Relaxed structures: In0.0625Al0.6875Ga0.25As0.1875Sb0.8125/GaSb on InAs(001)

Each layer is strained to the substrate's lattice, and an alloy is one quasirandom cell.

A superlattice of the two layers (Al16As4Ga31InSb44), relaxed in r2SCAN:
96
Lattice="8.6069 0 0 0 8.6069 0 0 0 36.6219" pbc="T T T"
Al 0.008 4.302 0.718
Ga 4.292 4.29 0.728
Ga 4.386 0.002 0.787
Al 8.495 0.005 0.801
Sb 2.151 0.003 2.248
As 6.444 0.006 2.226
Sb 6.45 4.302 2.235
Sb 2.153 4.296 2.297
Al 6.446 2.046 3.67
Al 6.453 6.566 3.657
Ga 2.154 2.121 3.813
Al 2.146 6.482 3.826
Sb 4.339 2.119 5.294
Sb 8.562 2.113 5.286
Sb 4.361 6.498 5.279
Sb 8.54 6.5 5.308
Ga 4.347 4.315 6.762
Al 8.564 4.293 6.798
Al 8.472 0.017 6.919
Al 4.422 8.602 6.894
Sb 2.177 4.36 8.28
Sb 2.16 8.547 8.284
As 6.427 0.028 8.377
Sb 6.426 4.279 8.374
Al 6.445 6.563 9.768
Al 6.352 2.048 9.87
Al 2.16 6.471 9.884
In 2.259 2.134 9.976
Sb 8.487 2.114 11.441
Sb 4.345 6.476 11.385
Sb 8.567 6.496 11.372
As 4.444 2.103 11.46
Ga 4.371 4.207 12.812
Ga 4.412 0.065 12.916
Al 8.573 4.315 12.883
Al 8.492 8.598 13.008
Sb 2.193 4.272 14.341
Sb 2.181 0.024 14.387
As 6.434 0.001 14.417
Sb 6.442 4.303 14.437
Al 6.455 2.038 15.855
Ga 2.168 2.154 15.93
Al 2.191 6.446 15.893
Al 6.43 6.571 15.854
Sb 4.322 2.134 17.444
Sb 8.604 2.134 17.426
Sb 8.604 6.472 17.397
Sb 4.321 6.474 17.459
Ga 8.594 4.309 18.936
Ga 4.298 0.004 19.002
Ga 4.327 4.3 18.963
Ga 0.014 8.601 18.973
Sb 2.149 0 20.521
Sb 6.466 0.001 20.507
Sb 2.15 4.306 20.47
Sb 6.467 4.305 20.505
Ga 2.148 2.164 22.029
Ga 6.463 2.153 22.036
Ga 2.151 6.446 22.032
Ga 6.461 6.456 22.037
Sb 0.003 2.157 23.572
Sb 4.304 2.157 23.561
Sb 0.003 6.452 23.571
Sb 4.304 6.452 23.565
Ga 0.002 0.001 25.101
Ga 4.303 0.002 25.096
Ga 0 4.304 25.107
Ga 4.304 4.303 25.101
Sb 2.153 0.001 26.634
Sb 6.454 0.002 26.634
Sb 2.153 4.304 26.635
Sb 6.454 4.304 26.635
Ga 2.151 2.153 28.167
Ga 6.454 2.155 28.17
Ga 2.151 6.456 28.165
Ga 6.454 6.454 28.169
Sb 0.002 2.156 29.704
Sb 4.3 2.156 29.702
Sb 0.002 6.453 29.701
Sb 4.3 6.453 29.701
Ga 4.304 0.001 31.227
Ga 0.007 4.306 31.246
Ga 4.293 4.305 31.244
Ga 8.604 8.606 31.231
Sb 2.152 4.307 32.804
Sb 6.451 4.306 32.761
Sb 2.153 8.605 32.755
Sb 6.451 8.604 32.759
Ga 2.143 2.125 34.312
Ga 6.456 2.153 34.283
Ga 2.155 6.484 34.323
Ga 6.447 6.453 34.296
Sb 4.314 2.132 35.833
Sb 8.588 2.13 35.832
Sb 8.591 6.48 35.836
Sb 4.314 6.465 35.854
